Relaxed surfaces of AgMg4P3 (Imm2)

Miller indices refer to the conventional cell with roughly a = 4.2 Å, b = 12.8 Å, c = 6.0 Å. A slab's termination, or an adsorbate's site, needn't be the most stable one. Unless it was free, the lattice is the bulk crystal's, which may come from another functional.

A (101) slab (3 Ag, 12 Mg and 9 P atoms), relaxed in r2SCAN with the first 8 atoms held:
24
Lattice="7.4382 0 0 -3.6551 6.4782 0 0 0 23.0693" pbc="T T F"
Ag 1.118 1.915 10.664
Mg 4.639 4.173 10.681
Mg 1.355 6.091 10.681
P 5.897 1.953 11.537
P -1.197 6.095 11.537
P 2.315 3.964 11.583
Mg 3.464 1.865 12.406
Mg -0.078 3.934 12.406
Mg 3.492 2.293 7.627
Mg 0.281 4.168 7.627
Ag 3.464 5.931 7.724
P 1.067 1.827 7.886
P 4.7 0.026 8.06
P -2.287 4.106 8.06
Mg 6.199 1.926 9.007
Mg -1.369 6.345 9.007
Ag 2.948 5.047 13.582
Mg 6.216 1.589 14.297
Mg -1.67 6.195 14.297
P 3.701 1.485 14.918
P -0.525 3.954 14.918
Mg 4.478 3.747 15.625
Mg 1.063 5.741 15.625
P 3.568 6.11 15.654

A (100) slab (5 Ag, 20 Mg and 15 P atoms), relaxed in r2SCAN with the first 8 atoms held:
40
Lattice="6.2404 0 0 0 12.8463 0 0 0 22.7276" pbc="T T F"
P 0.038 0 11.364
Mg 4.652 1.902 11.364
Mg 1.52 2.051 11.364
P 6.195 4.107 11.364
Ag 4.621 6.423 11.364
P 6.195 8.739 11.364
Mg 1.52 10.795 11.364
Mg 4.652 10.945 11.364
P 0.358 0 6.787
Mg 1.663 2.161 7.23
Ag 6.113 6.423 7.228
Mg 1.663 10.685 7.23
P 0.02 3.98 7.262
P 0.02 8.867 7.262
Mg 5.125 1.779 7.823
Mg 5.125 11.067 7.823
P 3.195 6.423 9.147
Ag 1.286 0 9.184
Mg 4.686 4.453 9.206
Mg 4.686 8.393 9.206
P 3.134 2.256 9.297
Mg 1.526 4.574 9.3
Mg 1.526 8.272 9.3
P 3.134 10.591 9.297
P 3.134 2.256 13.43
Mg 1.526 4.574 13.428
Mg 1.526 8.272 13.428
P 3.134 10.591 13.43
Ag 1.286 0 13.544
Mg 4.686 4.453 13.522
Mg 4.686 8.393 13.522
P 3.195 6.423 13.581
Mg 5.125 1.779 14.905
Mg 5.125 11.067 14.905
Mg 1.663 2.161 15.498
P 0.02 3.98 15.466
Ag 6.113 6.423 15.5
P 0.02 8.867 15.466
Mg 1.663 10.685 15.498
P 0.358 0 15.941

A (132) slab (5 Ag, 20 Mg and 15 P atoms), relaxed in r2SCAN with the first 8 atoms held:
40
Lattice="7.4382 0 0 0.2869 10.4024 0 0 0 23.2692" pbc="T T F"
Mg 1.143 4.255 11.514
P 3.853 10.331 11.534
Ag 6.226 0.8 11.613
Mg 1.42 9.459 11.581
Mg 3.864 2.52 11.672
P 6.257 3.343 11.68
P 1.58 6.856 11.711
Mg 4.132 7.711 11.755
P 1.519 6.636 6.993
P 6.029 3.798 7.18
P 3.979 0.303 7.413
Mg 3.752 2.814 7.356
Mg 6.532 6.244 7.408
Mg 3.376 8.326 7.395
Mg 6.313 1.402 7.773
Ag 0.918 4.05 7.978
Ag 0.697 8.432 8.384
P 4.889 7.09 9.209
Mg 2.428 0.917 9.373
Mg 2.45 6.181 9.357
P 0.054 0.102 9.505
Mg 5.371 9.578 9.49
P 2.746 3.54 9.584
Mg 5.283 4.47 9.608
P 2.429 3.295 13.638
Mg 7.434 2.388 13.745
P 5.142 6.601 13.749
Mg 7.458 7.55 13.659
Ag 5.025 3.948 13.911
Mg 2.701 5.929 13.859
P 0.398 10.162 13.945
Mg 2.68 0.689 13.985
Ag 4.589 8.475 15.149
Mg 5.716 0.79 15.665
Mg 6.284 5.634 15.772
P 1.185 6.544 15.834
Mg 1.369 4.015 15.856
Mg 1.849 8.941 15.863
P 6.479 3.14 16.019
P 3.479 0.029 16.28
